Relaxed surfaces of Th4NiN4 (I4/mmm)

Miller indices refer to the conventional cell with roughly a = 3.7 Å, c = 22.6 Å. A slab's termination, or an adsorbate's site, needn't be the most stable one. Unless it was free, the lattice is the bulk crystal's, which may come from another functional.

A (001) slab (4 N, 1 Ni and 4 Th atoms), relaxed in r2SCAN:
9
Lattice="3.6488 0 0 0 3.6488 0 0 0 24.346" pbc="T T F"
Th 0 0 7.922
N 1.824 1.824 8.097
N 0 0 10.235
Th 1.824 1.824 10.494
Ni 0 0 12.173
Th 1.824 1.824 13.852
N 0 0 14.111
N 1.824 1.824 16.249
Th 0 0 16.424

A (110) slab (16 N, 4 Ni and 16 Th atoms), relaxed in r2SCAN:
36
Lattice="5.1602 0 0 -2.5801 11.2627 0 0 0 23.3603" pbc="T T F"
Th 2.58 1.795 7.831
Th 0 9.468 7.831
N 2.58 4.186 7.908
Th 0 4.335 7.903
Th 2.58 6.928 7.903
N 0 7.077 7.908
Ni 0 0 8.033
N 0 1.946 7.961
N 2.58 9.316 7.961
Ni 2.58 0 10.236
N 2.58 1.906 10.206
N 0 9.357 10.206
N 0 4.211 10.258
N 2.58 7.052 10.258
Th 0 1.741 10.441
Th 2.58 4.364 10.437
Th 0 6.899 10.437
Th 2.58 9.521 10.441
Th 2.58 1.741 12.919
Th 0 4.364 12.923
Th 2.58 6.899 12.923
Th 0 9.521 12.919
Ni 0 0 13.124
N 2.58 4.211 13.102
N 0 7.052 13.102
N 0 1.906 13.154
N 2.58 9.357 13.154
Ni 2.58 0 15.328
N 2.58 1.946 15.399
N 0 9.316 15.399
Th 0 1.795 15.529
N 0 4.186 15.453
Th 2.58 4.335 15.457
Th 0 6.928 15.457
N 2.58 7.077 15.453
Th 2.58 9.468 15.529

A (112) slab (20 N, 5 Ni and 20 Th atoms), relaxed in r2SCAN:
45
Lattice="5.1602 0 0 0 11.5545 0 0 0 27.6284" pbc="T T F"
Th 0 6.33 7.825
N 2.58 6.566 8.038
N 0 8.481 8.476
Th 2.58 8.766 8.493
Ni 0 10.347 9.01
Th 2.58 0.548 9.247
N 0 0.665 9.361
N 2.58 2.795 9.844
Th 0 2.97 9.795
N 0 5.713 10.076
Th 2.58 5.499 10.261
N 2.58 7.958 10.764
Th 0 8.087 10.975
Ni 2.58 9.813 11.281
N 2.58 0.132 11.641
Th 0 11.497 11.773
N 0 2.374 12.206
Th 2.58 2.519 12.325
Th 0 4.977 12.808
N 2.58 5.115 12.797
N 0 7.395 13.365
Th 2.58 7.496 13.387
Ni 0 9.25 13.814
Th 2.58 11.003 14.242
N 0 11.105 14.263
N 2.58 1.83 14.831
Th 0 1.969 14.82
Th 2.58 4.426 15.304
N 0 4.571 15.423
Th 0 7.003 15.855
N 2.58 6.814 15.987
Ni 2.58 8.686 16.348
Th 0 10.413 16.653
N 2.58 10.542 16.865
Th 2.58 1.446 17.367
N 0 1.232 17.552
Th 0 3.975 17.833
N 2.58 4.15 17.784
N 0 6.28 18.267
Th 2.58 6.398 18.381
Ni 0 8.153 18.618
Th 2.58 9.734 19.136
N 0 10.019 19.153
N 2.58 0.379 19.59
Th 0 0.615 19.803

A (114) slab (20 N, 5 Ni and 20 Th atoms), relaxed in r2SCAN:
45
Lattice="5.1602 0 0 2.5801 12.3886 0 0 0 28.6372" pbc="T T F"
Th 2.58 4.329 7.978
N 5.16 4.515 8.152
N 2.58 6.327 8.925
Th 5.16 6.617 9.002
Ni 2.58 8.048 9.808
N 2.58 3.47 10.099
Th 5.16 3.162 10.151
Th 5.16 9.694 10.44
N 2.58 9.773 10.568
N 5.16 5.333 11.095
Th 2.58 5.513 11.354
N 5.16 11.759 11.492
Th 2.58 11.943 11.475
Ni 5.16 7.031 11.98
N 5.16 2.034 12.331
Th 2.58 1.92 12.436
N 5.16 8.793 12.704
Th 2.58 8.605 12.793
N 2.58 4.202 13.477
Th 5.16 4.277 13.575
N 2.58 10.859 13.732
Th 5.16 10.983 13.866
Ni 2.58 5.94 14.319
Th 5.16 0.898 14.771
N 2.58 1.022 14.905
Th 5.16 7.604 15.062
N 2.58 7.679 15.16
Th 2.58 3.276 15.844
N 5.16 3.088 15.933
Th 2.58 9.961 16.201
N 5.16 9.847 16.306
Ni 5.16 4.849 16.658
N 5.16 0.122 17.146
Th 5.16 12.326 17.162
Th 2.58 6.367 17.283
N 5.16 6.548 17.543
N 2.58 2.108 18.069
Th 5.16 2.187 18.197
N 2.58 8.411 18.538
Th 5.16 8.719 18.486
Ni 2.58 3.833 18.83
Th 5.16 5.264 19.635
N 2.58 5.554 19.712
N 5.16 7.366 20.485
Th 2.58 7.552 20.659
